Relaxed crystal structures

Ca6N3H2Br (P-3m1), relaxed in r2SCAN:
{"group": "P-3m1", "cell": {"a": 3.611, "c": 18.502}, "sites": [["Ca", "2c", 0, 0, 0.2459], ["Ca", "2d", "1/3", "2/3", 0.0664], ["Ca", "2d", "1/3", "2/3", 0.6212], ["N", "1a", 0, 0, 0], ["N", "2d", "1/3", "2/3", 0.3124], ["H", "2d", "1/3", "2/3", 0.8438], ["Br", "1b", 0, 0, 0.5]]}

KC3O5N4H (P-1), relaxed in r2SCAN:
{"group": "P-1", "cell": {"a": 6.815, "b": 7.218, "c": 7.836, "alpha": 85.09, "beta": 82.54, "gamma": 65.01}, "sites": [["K", "2i", 0.1909, 0.1642, 0.4354], ["C", "2i", 0.2376, 0.1319, 0.902], ["C", "2i", 0.3903, 0.3282, 0.8403], ["C", "2i", 0.4876, 0.4552, 0.7418], ["O", "2i", 0.1611, 0.7176, 0.7737], ["O", "2i", 0.1991, 0.5404, 0.4042], ["O", "2i", 0.1983, 0.8244, 0.2863], ["O", "2i", 0.2804, 0.1776, 0.0501], ["O", "2i", 0.4222, 0.7771, 0.6247], ["N", "2i", 0.301, 0.2183, 0.7681], ["N", "2i", 0.2961, 0.6356, 0.3193], ["N", "2i", 0.3556, 0.6583, 0.7106], ["N", "2i", 0.3835, 0.3098, 0.0079], ["H", "2i", 0.1588, 0.0292, 0.9064]]}

KC3O5N4H (P21/c), relaxed in r2SCAN:
{"group": "P2_1/c", "cell": {"a": 9.348, "b": 6.12, "c": 12.094, "beta": 100.52}, "sites": [["K", "4e", 0.301, 0.2425, 0.2145], ["C", "4e", 0.7897, 0.2377, 0.9074], ["C", "4e", 0.9385, 0.2488, 0.966], ["C", "4e", 0.7168, 0.2475, 1.0019], ["O", "4e", 0.7364, 0.2249, 0.8045], ["O", "4e", 0.0507, 0.2382, 0.8157], ["O", "4e", 0.1852, 0.253, 0.9824], ["O", "4e", 0.4861, 0.1996, 0.9137], ["O", "4e", 0.5268, 0.2979, 0.0907], ["N", "4e", 0.9516, 0.2606, 0.0779], ["N", "4e", 0.8184, 0.2626, 0.098], ["N", "4e", 0.065, 0.2463, 0.9194], ["N", "4e", 0.5689, 0.2486, 1.0023], ["H", "4e", 0.8008, 0.2676, 0.1807]]}

Ba2BN2Br (R-3m), relaxed in r2SCAN:
{"group": "R-3m", "cell": {"a": 4.392, "c": 27.481}, "sites": [["Ba", "6c", 0, 0, 0.2532], ["B", "3a", 0, 0, 0], ["N", "6c", 0, 0, 0.0489], ["Br", "3b", 0, 0, 0.5]]}
